Relaxed point defects in HgIn4Te7 (C2)

Each is one defect in a periodic cell, named by the atoms that it adds and removes. Nearby atoms may have rearranged, and its site needn't be the most stable one. Unless it was free, the lattice is the bulk crystal's, which may come from another functional.

Te in place of one In atom (Hg4In15Te29, charge +2, atomic moments summing to 0.6 μB), relaxed in r2SCAN+rVV10:
48
Lattice="1.3752 6.253 -9.6991 1.3752 -6.253 -9.6991 -13.9998 0 -0.0346" pbc="T T T"
In -1.492 -0.044 -18.047
Te -3.829 -1.37 -17.224
Te -7.547 -1.419 -16.058
Te -0.444 1.67 -16.036
In -9.816 0.043 -15.236
Te -4.89 1.347 -14.591
Te -11.716 -1.666 -13.958
In -7.037 -3.188 -13.872
In -6.787 3.192 -13.86
In -0.05 -0.004 -13.773
Te -9.264 1.944 -13.221
Te -2.393 -1.436 -13.113
Te -6.152 -1.342 -11.953
Te 0.851 -4.526 -11.916
Te 0.863 1.883 -11.905
In -8.476 0.073 -11.253
In -1.444 -3.152 -11.064
Te -10.755 -1.686 -11.123
In -1.489 3.149 -11.062
Te -3.617 -4.881 -10.656
Te -3.605 1.352 -10.712
Te -10.59 4.484 -10.709
Hg 1.305 0.078 -9.79
Hg 1.303 6.161 -9.816
Hg -5.575 -3.032 -9.745
Hg -5.603 3.104 -9.707
Te -7.707 1.352 -8.877
Te -0.628 -1.754 -8.771
Te -7.637 -4.826 -8.712
Te -0.689 4.479 -8.711
In -2.775 0.017 -8.392
In -9.865 3.088 -8.389
Te -9.814 -3.076 -8.198
Te -12.287 -4.615 -7.591
Te -5.061 -1.36 -7.524
Te -12.155 1.719 -7.539
Te -1.926 1.771 -6.329
Te -8.622 -1.12 -6.243
In -4.207 -3.195 -5.557
In -11.222 -0.083 -5.578
In -4.358 3.012 -5.583
Te -13.262 -1.821 -4.916
Te -6.396 1.274 -4.786
In -1.307 -0.081 -4.243
Te -3.707 -1.364 -3.431
Te -10.755 1.693 -3.399
Te -7.431 -1.279 -2.102
In -9.813 -0.016 -1.353

Hg in place of one Te atom (Hg5In16Te27, charge +2), relaxed in r2SCAN+rVV10:
48
Lattice="1.3752 6.253 -9.6991 1.3752 -6.253 -9.6991 -13.9998 0 -0.0346" pbc="T T T"
In -1.528 -0.06 -18.099
Te -3.818 -1.368 -17.177
Te -7.561 -1.328 -16.056
Te -0.6 1.693 -16.064
In -9.952 0.011 -15.291
Te -11.902 -1.785 -14.567
Te -4.912 1.312 -14.449
In -7.021 -3.195 -13.946
In 0.069 -0.071 -13.857
In -6.94 3.082 -13.867
Te -9.37 1.804 -13.155
Te -2.245 -1.401 -12.942
Te -6.13 -1.385 -11.969
Te 0.895 1.891 -12.022
Te 0.911 -4.469 -11.87
In -8.407 0.026 -11.164
In -1.439 3.14 -11.072
In -1.321 -3.092 -10.787
Te -10.585 -1.783 -10.772
Te -3.542 -4.809 -10.681
Te -3.566 1.336 -10.672
Te -10.584 4.525 -10.723
Hg -12.087 0.362 -9.896
Hg -5.675 -3.13 -9.789
Hg -5.626 3.133 -9.677
Hg 1.348 6.219 -9.739
Te -7.663 -4.868 -8.751
Te -7.68 1.344 -8.793
Te -0.682 4.5 -8.742
In -9.814 -3.108 -8.4
In -9.779 3.172 -8.397
In -2.908 0.128 -8.256
Hg -0.61 -2.062 -8.187
Te -12.176 -4.439 -7.638
Te -5.103 -1.407 -7.554
Te -12.159 1.85 -7.576
Te -8.888 -1.388 -6.348
Te -1.899 1.855 -6.292
In -11.282 -0.05 -5.664
In -4.312 -3.195 -5.51
Te 0.437 -1.707 -5.362
In -4.327 3.119 -5.444
Te -6.35 1.331 -4.911
In -1.442 0.031 -4.164
Te -10.771 1.673 -3.45
Te -3.77 -1.359 -3.391
Te -7.445 -1.358 -2.173
In -9.77 -0.011 -1.381

Hg in place of one Te atom (Hg5In16Te27, charge -2), relaxed in r2SCAN+rVV10:
48
Lattice="1.3752 6.253 -9.6991 1.3752 -6.253 -9.6991 -13.9998 0 -0.0346" pbc="T T T"
In -1.461 0.021 -18.055
Te -3.805 -1.298 -17.238
Te -7.566 -1.346 -16.071
Te -0.55 1.797 -16.025
In -9.922 0.022 -15.293
Te 2.064 -1.718 -14.557
Te -4.926 1.328 -14.572
In -6.924 3.129 -13.978
In -7.003 -3.124 -13.879
In 0.041 0.016 -13.868
Te -2.319 -1.339 -13.07
Te -9.306 1.786 -13.131
Te 0.848 -4.462 -11.985
Te -6.07 -1.315 -11.905
Te 0.854 1.821 -11.86
In -8.4 0.023 -11.088
In -1.484 3.196 -11.061
In -1.342 -3.087 -11.023
Te -10.62 4.594 -10.759
Te -3.558 -4.798 -10.666
Te -10.575 -1.733 -10.734
Te -3.609 1.408 -10.637
Hg 1.288 -6.144 -9.788
Hg -5.605 -3.059 -9.694
Hg -12.516 0.094 -9.691
Hg -5.637 3.197 -9.732
Te -7.638 -4.858 -8.806
Te -7.689 1.446 -8.772
Te -0.63 -1.631 -8.684
Te -0.648 4.535 -8.726
In -9.749 -3.057 -8.387
In -9.912 3.149 -8.414
In -2.811 0.095 -8.284
Te -12.095 -4.429 -7.608
Te -5.116 -1.317 -7.504
Te -12.102 1.757 -7.465
Te -8.829 -1.324 -6.382
Te -1.94 1.79 -6.244
In -4.28 3.135 -5.555
In -4.306 -3.116 -5.463
In -11.589 -0.441 -5.428
Hg -13.296 -2.806 -4.877
Te -6.331 1.425 -4.88
In -1.013 -0.421 -4.337
Te -10.716 1.767 -3.497
Te -3.773 -1.319 -3.363
Te -7.513 -1.321 -2.235
In -9.823 0.079 -1.461

Hg in place of one Te atom (Hg5In16Te27, charge -4), relaxed in r2SCAN+rVV10:
48
Lattice="1.3752 6.253 -9.6991 1.3752 -6.253 -9.6991 -13.9998 0 -0.0346" pbc="T T T"
In -1.483 -0.042 -18.177
Te -3.828 -1.32 -17.357
Te -0.602 1.685 -16.085
Te -7.443 -1.349 -16.026
In -9.863 -0.128 -15.269
Te 2.04 -1.809 -14.629
Te -4.931 1.35 -14.543
In -6.974 3.129 -14.079
In -6.93 -3.159 -13.851
In -0.017 -0.111 -13.916
Te -2.401 -1.378 -13.261
Te -9.288 1.705 -13.146
Te -6.044 -1.367 -11.833
Te 0.85 1.609 -11.814
Te 0.431 -4.043 -11.703
In -8.399 -0.041 -11.079
In -1.42 3.178 -11.139
Te -10.642 4.686 -10.778
Te -3.583 -4.844 -10.733
Te -10.634 -1.676 -10.713
Te -3.484 1.38 -10.667
In -1.761 -2.508 -10.481
Hg 1.16 -6.019 -9.926
Hg -5.499 3.175 -9.873
Hg -5.611 -3.229 -9.643
Hg 1.266 0.052 -9.489
Te -7.611 1.498 -8.865
Te -7.749 -4.904 -8.833
Te -0.619 4.525 -8.798
In -2.537 -0.393 -8.508
In -9.791 3.247 -8.476
In -9.844 -3.08 -8.415
Te -0.036 -1.56 -7.631
Te -5.066 -1.372 -7.562
Te -12.06 -4.582 -7.534
Te -11.958 1.93 -7.496
Te -8.905 -1.329 -6.455
Te -2.032 1.718 -6.504
In -4.268 3.097 -5.691
In -4.289 -3.132 -5.497
In -11.809 -0.452 -5.506
Te -6.309 1.385 -4.931
Hg 0.459 -2.769 -4.591
In -0.812 0.117 -4.223
Te -3.529 -1.322 -3.477
Te -10.688 1.828 -3.549
Te -7.539 -1.34 -2.343
In -9.82 0.111 -1.564

Hg in place of one Te atom (Hg5In16Te27, charge +1, atomic moments summing to 0.6 μB), relaxed in r2SCAN+rVV10:
48
Lattice="1.3752 6.253 -9.6991 1.3752 -6.253 -9.6991 -13.9998 0 -0.0346" pbc="T T T"
In -1.527 -0.038 -18.114
Te -3.811 -1.338 -17.165
Te -7.55 -1.353 -16.051
Te -0.615 1.721 -16.076
In -9.931 0.002 -15.294
Te -11.908 -1.766 -14.572
Te -4.944 1.314 -14.506
In -7.012 -3.204 -13.929
In 0.039 -0.065 -13.874
In -6.939 3.09 -13.863
Te -9.362 1.795 -13.15
Te -2.241 -1.4 -12.897
Te -6.131 -1.394 -11.953
Te 0.874 1.885 -12.019
Te 0.955 -4.558 -11.932
In -8.402 0.023 -11.152
In -1.473 3.121 -11.066
In -1.217 -3.138 -10.772
Te -10.59 -1.778 -10.758
Te -3.53 -4.793 -10.693
Te -10.581 4.506 -10.72
Te -3.589 1.35 -10.598
Hg -12.109 0.362 -9.894
Hg -5.617 -3.099 -9.722
Hg -5.593 3.149 -9.658
Hg 1.341 6.212 -9.745
Te -7.659 -4.863 -8.776
Te -7.677 1.358 -8.79
Te -0.692 4.502 -8.748
In -9.814 -3.118 -8.391
In -9.789 3.158 -8.39
Hg -0.684 -1.975 -8.227
In -2.755 0.005 -8.243
Te -12.158 -4.472 -7.636
Te -12.177 1.845 -7.57
Te -5.157 -1.334 -7.534
Te -8.906 -1.377 -6.346
Te -1.951 1.894 -6.261
In -11.302 -0.059 -5.655
In -4.357 -3.173 -5.561
Te 0.45 -1.735 -5.402
In -4.328 3.157 -5.409
Te -6.341 1.345 -4.911
In -1.443 0.003 -4.227
Te -10.771 1.686 -3.458
Te -3.767 -1.383 -3.408
Te -7.452 -1.351 -2.173
In -9.782 -0.01 -1.393

In in place of one Te atom (Hg4In17Te27, charge +1), relaxed in r2SCAN+rVV10:
48
Lattice="1.3752 6.253 -9.6991 1.3752 -6.253 -9.6991 -13.9998 0 -0.0346" pbc="T T T"
In -1.465 -0.003 -17.998
Te -3.79 -1.326 -17.153
Te -7.552 -1.328 -16.009
Te -0.553 1.782 -15.951
In -9.926 -0.009 -15.185
Te -4.936 1.273 -14.553
Te 2.054 -1.768 -14.523
In -7.04 -3.202 -13.901
In -6.907 3.066 -13.872
In 0.045 -0.035 -13.804
Te -9.348 1.834 -13.089
Te -2.309 -1.389 -12.977
Te 0.894 -4.687 -12.004
Te 0.903 1.939 -11.99
Te -6.136 -1.377 -11.928
In -1.349 -3.271 -11.072
In -8.406 0.039 -11.084
In -1.456 3.15 -11.026
Te -10.566 -1.753 -10.728
Te -3.615 1.393 -10.65
Te -3.598 -4.854 -10.595
Te -10.644 4.595 -10.614
Hg -12.364 0.236 -9.838
Hg 1.192 -6.228 -9.681
Hg -5.676 -3.07 -9.699
Hg -5.602 3.192 -9.668
Te -7.683 -4.886 -8.793
Te -0.548 -1.527 -8.841
Te -7.652 1.408 -8.751
Te -0.688 4.473 -8.638
In -9.766 -3.058 -8.358
In -9.8 3.165 -8.35
In -2.842 0.084 -8.312
Te -12.145 -4.361 -7.451
Te -5.097 -1.352 -7.509
Te -12.1 1.799 -7.533
Te -8.675 -1.391 -6.367
Te -1.94 1.749 -6.226
In 0.437 -1.908 -5.951
In -11.2 -0.284 -5.737
In -4.346 -3.17 -5.482
In -4.317 3.108 -5.468
Te -6.334 1.356 -4.824
In -1.456 -0.379 -4.31
Te -10.791 1.61 -3.567
Te -3.899 -1.379 -3.307
Te -7.506 -1.343 -2.174
In -9.836 0.025 -1.432

In in place of one Te atom (Hg4In17Te27, charge +3), relaxed in r2SCAN+rVV10:
48
Lattice="1.3752 6.253 -9.6991 1.3752 -6.253 -9.6991 -13.9998 0 -0.0346" pbc="T T T"
In -1.503 -0.062 -18.113
Te -3.794 -1.348 -17.152
Te -7.562 -1.267 -15.976
Te -0.741 1.638 -15.897
In -9.942 -0.014 -15.088
Te -4.994 1.283 -14.558
Te 2.045 -1.809 -14.533
In -6.865 -3.028 -13.824
In 0.057 -0.12 -13.709
In -6.964 2.975 -13.682
Te -2.346 -1.431 -13.03
Te -9.424 1.817 -12.979
Te 0.957 -4.677 -12.071
Te 0.903 1.906 -11.962
Te -6.071 -1.256 -11.814
In -1.387 -3.346 -11.19
In -8.415 0.041 -10.991
In -1.46 3.134 -11.044
Te -3.647 -4.888 -10.665
Te -10.577 -1.765 -10.712
Te -3.639 1.413 -10.721
Te -10.617 4.655 -10.632
Hg -12.346 0.213 -9.818
Hg -5.667 -3.085 -9.685
Hg -5.614 3.158 -9.642
Te -0.612 -1.581 -9.001
Te -7.677 -4.853 -8.717
Te -7.688 1.425 -8.658
Te -0.682 4.469 -8.67
In -9.846 -3.099 -8.368
In -2.886 0.056 -8.407
In -9.78 3.267 -8.363
Te -5.139 -1.319 -7.522
Te -12.118 1.81 -7.515
Te -12.183 -4.422 -7.435
Te -8.726 -1.566 -6.28
Te -1.892 1.713 -6.344
In -0.127 -2.437 -6.212
In -10.52 0.407 -5.746
In -4.456 -3.113 -5.475
In -4.279 3.054 -5.522
Te -6.338 1.364 -4.813
In -1.321 -0.304 -4.401
Te -3.735 -1.337 -3.377
Te -10.66 1.835 -3.378
Te -7.452 -1.354 -2.157
In -9.746 0.034 -1.353
Hg -0.233 0.007 -0.073

In in place of one Te atom (Hg4In17Te27, charge -1), relaxed in r2SCAN+rVV10:
48
Lattice="1.3752 6.253 -9.6991 1.3752 -6.253 -9.6991 -13.9998 0 -0.0346" pbc="T T T"
In -1.459 0.018 -18.054
Te -3.784 -1.319 -17.218
Te -7.55 -1.355 -16.086
Te -0.56 1.791 -16.004
In -9.908 -0.01 -15.296
Te 2.062 -1.731 -14.555
Te -4.929 1.333 -14.573
In -6.915 3.14 -13.971
In -6.999 -3.144 -13.903
In 0.028 -0.012 -13.86
Te -2.335 -1.346 -13.061
Te -9.3 1.782 -13.147
Te 0.855 -4.472 -11.978
Te -6.085 -1.332 -11.925
Te 0.847 1.833 -11.879
In -8.397 0.018 -11.089
In -1.493 3.21 -11.067
In -1.362 -3.103 -11.03
Te -3.569 -4.807 -10.656
Te -10.573 -1.732 -10.738
Te -10.634 4.6 -10.748
Te -3.602 1.404 -10.647
Hg 1.268 -6.155 -9.775
Hg -5.623 -3.06 -9.701
Hg -12.504 0.09 -9.699
Hg -5.62 3.196 -9.729
Te -7.644 -4.859 -8.792
Te -7.677 1.438 -8.781
Te -0.618 -1.635 -8.707
Te -0.655 4.525 -8.715
In -9.746 -3.045 -8.38
In -9.891 3.137 -8.42
In -2.806 0.085 -8.301
Te -12.091 -4.423 -7.584
Te -5.109 -1.317 -7.518
Te -12.106 1.757 -7.476
Te -8.805 -1.307 -6.385
Te -1.914 1.763 -6.239
In -4.318 -3.109 -5.47
In -11.48 -0.361 -5.475
In -4.269 3.111 -5.537
In -13.292 -2.706 -4.881
Te -6.325 1.401 -4.879
In -1.13 -0.362 -4.277
Te -10.728 1.756 -3.501
Te -3.812 -1.302 -3.358
Te -7.518 -1.317 -2.221
In -9.825 0.078 -1.444

In in place of one Te atom (Hg4In17Te27, charge -3), loosely relaxed in r2SCAN+rVV10:
48
Lattice="1.3752 6.253 -9.6991 1.3752 -6.253 -9.6991 -13.9998 0 -0.0346" pbc="T T T"
In -1.473 0.016 -18.18
Te -3.74 -1.331 -17.237
Te -0.629 1.719 -16.05
Te -7.441 -1.389 -15.981
In -9.874 -0.139 -15.237
Te 1.972 -1.78 -14.714
Te -4.972 1.382 -14.59
In -7.005 3.103 -13.92
In -6.899 -3.195 -13.843
In -0.009 -0.052 -13.843
Te -9.336 1.699 -13.118
Te -2.343 -1.373 -13.03
Te 0.925 1.858 -12.022
Te 0.817 -4.392 -11.897
Te -6.044 -1.37 -11.887
In -1.43 3.094 -11.181
In -8.38 -0.049 -11.07
Te -3.549 -4.867 -10.769
Te -10.625 -1.605 -10.661
Te -3.549 1.384 -10.614
Te -10.56 4.531 -10.648
In -1.351 -2.749 -10.486
Hg 0.575 -0.205 -9.767
Hg -5.491 3.189 -9.755
Hg -5.461 -3.151 -9.65
Te -7.666 -4.847 -8.8
Te -7.596 1.439 -8.817
Te -0.685 4.5 -8.839
In -9.824 -3.078 -8.465
In -2.443 -0.393 -8.466
In -9.778 3.138 -8.335
In -0.192 -2.145 -7.749
Te -12.092 1.795 -7.665
Te -12.039 -4.59 -7.571
Te -5.183 -1.281 -7.582
Te -8.951 -1.358 -6.368
Te -1.964 1.769 -6.378
In -4.374 -3.094 -5.636
In -11.302 0.074 -5.644
In -4.216 3.153 -5.485
Te -6.262 1.367 -4.92
Te -13.242 -1.694 -4.721
In -1.349 0.104 -4.194
Te -3.705 -1.347 -3.467
Te -10.722 1.823 -3.44
Te -7.523 -1.319 -2.269
In -9.819 0.049 -1.421
Hg -0.108 0.046 -0.161

In in place of one Te atom (Hg4In17Te27, charge +2, atomic moments summing to 0.6 μB), relaxed in r2SCAN+rVV10:
48
Lattice="1.3752 6.253 -9.6991 1.3752 -6.253 -9.6991 -13.9998 0 -0.0346" pbc="T T T"
In -1.449 0.026 -18.022
Te -3.759 -1.316 -17.156
Te -7.546 -1.333 -15.993
Te -0.561 1.808 -15.92
In -9.911 -0.016 -15.148
Te 2.056 -1.772 -14.531
Te -4.935 1.274 -14.542
In -7.008 -3.2 -13.891
In 0.068 -0.035 -13.777
In -6.914 3.047 -13.837
Te -9.357 1.83 -13.059
Te -2.308 -1.374 -13.004
Te 0.941 -4.622 -12.009
Te 0.915 1.945 -11.971
Te -6.128 -1.368 -11.915
In -1.366 -3.265 -11.104
In -8.398 0.039 -11.054
In -1.459 3.13 -11.012
Te -10.56 -1.758 -10.729
Te -3.638 1.395 -10.679
Te -3.604 -4.855 -10.623
Te -10.618 4.587 -10.605
Hg -12.353 0.219 -9.834
Hg -5.679 -3.078 -9.706
Hg -5.615 3.194 -9.669
Te -0.583 -1.525 -8.885
Te -7.663 -4.894 -8.761
Te -7.65 1.408 -8.718
Te -0.686 4.486 -8.644
In -9.768 -3.082 -8.373
In -2.897 0.07 -8.339
In -9.806 3.154 -8.325
Te -12.131 -4.4 -7.467
Te -5.155 -1.353 -7.503
Te -12.144 1.791 -7.526
Te -8.776 -1.413 -6.331
Te -1.918 1.753 -6.292
In 0.351 -2.09 -6.056
In -11.247 -0.208 -5.686
In -4.373 -3.148 -5.48
In -4.299 3.107 -5.477
Te -6.309 1.346 -4.823
In -1.409 -0.254 -4.307
Te -10.783 1.634 -3.512
Te -3.809 -1.356 -3.33
Te -7.47 -1.341 -2.185
In -9.799 0.017 -1.402
Hg -0.197 -0.014 -0.064

In in place of one Te atom (Hg4In17Te27, charge -2, atomic moments summing to 0.6 μB), loosely relaxed in r2SCAN+rVV10:
48
Lattice="1.3752 6.253 -9.6991 1.3752 -6.253 -9.6991 -13.9998 0 -0.0346" pbc="T T T"
In -1.47 -0.002 -18.113
Te -3.759 -1.3 -17.181
Te -7.472 -1.344 -16.006
Te -0.581 1.748 -16.048
In -9.904 -0.037 -15.31
Te 2.025 -1.733 -14.627
Te -4.918 1.349 -14.498
In -6.968 -3.183 -13.875
In -6.974 3.085 -13.919
In 0.022 -0.02 -13.811
Te -9.337 1.75 -13.149
Te -2.27 -1.393 -12.918
Te 0.89 -4.492 -11.961
Te -6.044 -1.381 -11.919
Te 0.95 1.833 -11.913
In -8.347 0.004 -11.119
In -1.409 3.074 -11.108
Te -10.553 -1.627 -10.753
Te -3.603 -4.943 -10.746
Te -10.561 4.537 -10.689
In -1.322 -3.1 -10.638
Te -3.532 1.35 -10.536
Hg -5.473 -3.122 -9.676
Hg 0.939 -0.152 -9.665
Hg -5.472 3.196 -9.688
Te -7.662 -4.837 -8.79
Te -7.59 1.433 -8.819
Te -0.67 4.509 -8.794
In -9.823 -3.061 -8.501
In -9.749 3.162 -8.368
In -2.634 -0.232 -8.251
In -0.412 -1.981 -8.151
Te -12.112 -4.474 -7.636
Te -12.069 1.865 -7.613
Te -5.239 -1.31 -7.53
Te -8.955 -1.376 -6.368
Te -2.002 1.841 -6.297
In -11.302 0.037 -5.656
In -4.348 -3.14 -5.619
In -4.287 3.197 -5.406
Te 0.608 -1.74 -5.087
Te -6.306 1.375 -4.892
In -1.39 0.029 -4.229
Te -3.706 -1.415 -3.435
Te -10.755 1.761 -3.44
Te -7.508 -1.362 -2.235
In -9.79 0.034 -1.407
Hg -0.066 0.027 -0.116

In in place of one Hg atom (Hg3In17Te28, charge +1), relaxed in r2SCAN+rVV10:
48
Lattice="1.3752 6.253 -9.6991 1.3752 -6.253 -9.6991 -13.9998 0 -0.0346" pbc="T T T"
In -1.477 0.053 -18.04
Te -3.758 -1.351 -17.224
Te -7.52 -1.361 -16.029
Te -0.532 1.774 -16.011
In -9.908 -0.083 -15.223
Te 2.033 -1.794 -14.572
Te -4.933 1.33 -14.567
In -6.944 -3.165 -13.878
In 0.032 -0.036 -13.872
In -6.954 3.072 -13.904
Te -2.346 -1.372 -13.099
Te -9.352 1.767 -13.126
Te 0.872 -4.509 -11.884
Te -6.1 -1.332 -11.912
Te 0.906 1.778 -11.899
In -8.426 0.007 -11.096
In -1.423 3.115 -11.121
In -1.458 -3.093 -11.043
Te -3.6 -4.864 -10.683
Te -10.601 -1.734 -10.712
Te -3.586 1.4 -10.662
Te -10.586 4.542 -10.663
In 1.375 -6.233 -9.709
Hg -5.622 -3.082 -9.721
Hg -12.621 0.03 -9.737
Hg -5.628 3.162 -9.719
Te -7.645 -4.868 -8.757
Te -7.667 1.396 -8.774
Te -0.659 4.537 -8.778
Te -0.649 -1.735 -8.732
In -9.791 -3.098 -8.409
In -2.824 0.005 -8.349
In -9.83 3.115 -8.322
Te -12.123 -4.511 -7.568
Te -5.149 -1.334 -7.531
Te -12.161 1.779 -7.543
Te -8.911 -1.377 -6.349
Te -1.905 1.766 -6.317
In -4.309 -3.166 -5.563
In -11.285 -0.038 -5.573
In -4.3 3.076 -5.543
Te -13.288 -1.794 -4.873
Te -6.321 1.334 -4.875
In -1.346 -0.085 -4.222
Te -3.735 -1.36 -3.414
Te -10.723 1.772 -3.433
Te -7.493 -1.356 -2.221
In -9.768 0.056 -1.406

In in place of one Hg atom (Hg3In17Te28, charge -1), relaxed in r2SCAN+rVV10:
48
Lattice="1.3752 6.253 -9.6991 1.3752 -6.253 -9.6991 -13.9998 0 -0.0346" pbc="T T T"
In -10.93 -0.021 -19.091
In -1.517 -0.044 -18.102
Te -3.86 -1.327 -17.23
Te -7.524 -1.417 -16.109
Te -0.564 1.708 -16.073
In -9.842 -0.031 -15.237
Te 2.062 -1.775 -14.734
Te -4.984 1.356 -14.593
In -7.003 -3.2 -13.938
In 0.071 -0.074 -13.914
In -6.967 3.114 -13.839
Te -2.337 -1.345 -13.127
Te -9.311 1.702 -13.064
Te -6.128 -1.383 -11.969
Te 0.86 1.768 -11.935
Te 0.831 -4.519 -11.761
In -1.44 -3.093 -11.066
In -1.512 3.082 -11.148
In -8.392 -0.019 -11.039
Te -10.348 4.279 -10.914
Te -3.612 -4.85 -10.7
Te -3.674 1.322 -10.716
Te -10.583 -1.734 -10.638
Hg -5.645 -3.108 -9.763
Hg 1.346 0.039 -9.719
Hg -5.623 3.152 -9.722
Te -0.78 4.473 -8.869
Te -7.709 -4.833 -8.782
Te -0.693 -1.705 -8.742
Te -7.578 1.315 -8.718
In -9.745 3.078 -8.472
In -2.861 0.034 -8.363
In -9.821 -3.039 -8.263
Te -5.151 -1.383 -7.554
Te -12.096 1.807 -7.594
Te -12.091 -4.122 -7.117
Te -1.959 1.798 -6.35
Te -8.857 -1.277 -6.255
In -4.297 -3.201 -5.585
In -11.312 -0.018 -5.572
In -4.32 3.118 -5.57
Te 0.6 -1.699 -4.907
Te -6.301 1.347 -4.853
In -1.371 0.057 -4.128
Te -3.746 -1.393 -3.464
Te -10.764 1.765 -3.408
Te -7.414 -1.315 -2.204
In -9.772 -0.006 -1.411

Hg in place of one In atom (Hg9In31Te56, charge -1), relaxed in r2SCAN+rVV10:
96
Lattice="1.3752 12.5059 -9.6991 -1.3752 12.5059 9.6991 12.6246 0 9.7337" pbc="T T T"
Hg 1.421 12.553 -9.616
Te 1.835 14.309 -7.482
In 2.675 12.479 -5.567
Te 0.71 17.001 -4.855
Te 0.697 10.722 -4.802
Te 3.298 8.015 -3.388
Te 3.295 14.253 -3.398
Te 6.507 11.149 -2.167
In 4.196 12.52 -1.36
In 4.199 18.778 -1.353
In 4.169 6.231 -1.345
Te 2.038 4.499 -0.99
Te 2.039 17.022 -0.955
Te 2.04 10.765 -0.948
Te 9.04 13.897 -0.931
Hg 0.089 6.253 0.001
Hg 7 9.394 0.013
Hg 0.002 12.523 -0.004
Hg 7.008 15.656 0.022
Hg 0.007 18.78 0.001
Te 4.972 7.636 0.96
Te 11.964 10.754 0.98
Te 4.971 13.888 0.97
Te 4.968 20.145 0.974
Hg 2.812 3.127 1.35
In 2.806 9.373 1.369
In 9.822 12.515 1.384
In 2.811 15.64 1.363
In 2.813 21.905 1.357
Te 7.497 4.892 2.184
Te 0.494 8.028 2.194
Te 7.507 11.154 2.196
Te 0.502 14.273 2.183
Te 7.502 17.411 2.207
Te 0.505 20.536 2.179
Te 3.738 4.92 3.403
Te 10.72 8.004 3.418
Te 3.718 11.122 3.407
Te 10.722 14.275 3.421
Te 3.716 17.382 3.409
Te 3.705 23.649 3.401
In 8.328 3.09 4.178
In 1.387 6.21 4.168
In 8.35 9.347 4.19
In 1.353 12.469 4.18
In 8.343 15.593 4.188
In 1.34 18.726 4.172
In 8.349 21.843 4.18
Te 6.326 7.609 4.837
Te -0.683 10.74 4.837
Te 6.313 1.374 4.9
Te 6.311 13.873 4.864
Te 6.326 20.121 4.88
In 4.268 3.13 5.502
In 4.293 9.32 5.549
In 4.289 21.853 5.534
In 11.29 6.215 5.568
In 11.297 12.466 5.557
In 4.288 15.599 5.566
In 11.304 18.712 5.565
Te 8.914 4.878 6.331
Te 1.899 8.029 6.324
Te 8.908 11.154 6.33
Te 1.915 14.259 6.327
Te 8.917 17.395 6.331
Te 8.913 23.637 6.328
Te 5.124 4.89 7.548
Te 5.129 11.132 7.523
Te 12.137 14.279 7.548
Te 5.136 17.404 7.546
Te 12.114 8.021 7.561
Te 12.125 20.529 7.552
In 9.834 3.135 8.375
In 9.815 9.393 8.363
In 2.84 12.519 8.389
In 9.825 15.637 8.365
In 9.814 21.889 8.371
Te 0.653 10.775 8.744
Te 7.657 7.642 8.768
Te 7.672 13.896 8.765
Te 7.658 20.137 8.76
Hg 5.626 9.404 9.719
Hg 5.56 15.604 9.716
Te 10.608 4.526 10.682
Te 10.592 10.761 10.688
Te 3.608 13.848 10.696
Te 10.598 17.019 10.681
In 8.443 6.255 11.08
In 8.429 12.511 11.08
In 8.429 18.76 11.082
Te 6.121 11.151 11.908
Te 9.348 8.002 13.124
Te 9.334 14.252 13.127
Te 11.922 16.996 14.522
In 9.919 12.466 15.278
Te 10.757 14.258 17.268

One Hg vacancy (Hg7In32Te56, charge -2), relaxed in r2SCAN+rVV10:
95
Lattice="1.3752 12.5059 -9.6991 -1.3752 12.5059 9.6991 12.6246 0 9.7337" pbc="T T T"
Te 1.843 14.1 -7.73
In 2.667 12.525 -5.642
Te 0.719 10.745 -4.803
Te 3.294 7.985 -3.388
Te 3.281 14.251 -3.413
Te 6.505 11.14 -2.171
In 4.193 12.513 -1.377
In 4.187 18.786 -1.356
In 4.177 6.226 -1.345
Te 2.033 10.759 -0.955
Te 2.032 17.021 -0.957
Te 2.033 4.483 -0.94
Te 9.045 13.889 -0.924
Hg 0 6.24 -0.006
Hg 7.021 9.396 0.017
Hg 7.037 15.635 0.01
Hg 0.001 18.8 -0.008
Te 12.105 10.874 0.903
Te 4.969 7.636 0.955
Te 4.966 13.886 0.951
Te 4.953 20.146 0.972
In 9.89 12.426 1.342
In 2.786 21.94 1.275
In 2.712 3.052 1.407
In 2.804 9.376 1.365
In 2.812 15.639 1.357
Te 7.502 4.902 2.193
Te 0.498 8.007 2.179
Te 7.509 11.16 2.191
Te 0.5 14.279 2.175
Te 7.492 17.404 2.199
Te 0.502 20.537 2.179
Te 3.701 4.86 3.386
Te 10.743 8.026 3.409
Te 3.707 11.125 3.408
Te 10.713 14.245 3.398
Te 3.714 17.366 3.414
Te 3.69 23.626 3.398
In 1.324 18.715 4.144
In 8.341 3.091 4.188
In 1.342 6.202 4.188
In 8.341 9.332 4.16
In 1.323 12.458 4.179
In 8.348 15.571 4.165
In 8.343 21.855 4.201
Te 13.295 16.973 4.833
Te 6.313 1.361 4.861
Te 6.311 7.605 4.859
Te 6.316 13.851 4.864
Te -0.665 16.973 4.892
Te 6.313 20.118 4.865
In 4.28 3.085 5.536
In 11.283 6.197 5.538
In 11.291 12.456 5.533
In 4.279 21.852 5.524
In 4.28 9.332 5.56
In 4.268 15.555 5.557
In 11.302 18.714 5.583
Te 8.922 4.861 6.344
Te 1.876 8.035 6.318
Te 8.906 11.128 6.312
Te 1.9 14.237 6.324
Te 8.906 17.375 6.316
Te 8.929 23.629 6.328
Te 5.113 4.892 7.534
Te 12.119 8.002 7.545
Te 5.105 11.153 7.537
Te 12.115 14.268 7.54
Te 5.123 17.387 7.523
Te 12.118 20.54 7.544
In 9.916 3.047 8.318
In 9.816 9.38 8.352
In 2.729 12.423 8.385
In 9.81 15.636 8.363
In 9.836 21.944 8.451
Te 7.654 7.637 8.765
Te 0.508 10.885 8.834
Te 7.655 13.887 8.777
Te 7.671 20.145 8.753
Hg 5.611 9.396 9.714
Hg 12.622 12.524 9.727
Hg 5.589 15.634 9.722
Te 10.59 4.483 10.665
Te 10.588 10.755 10.675
Te 3.577 13.886 10.651
Te 10.593 17.02 10.675
In 8.446 6.228 11.066
In 8.429 12.512 11.103
In 8.435 18.782 11.079
Te 6.112 11.148 11.902
Te 9.325 7.981 13.116
Te 9.336 14.253 13.138
Te 11.889 10.747 14.488
In 9.954 12.522 15.362
Te 10.78 14.081 17.458
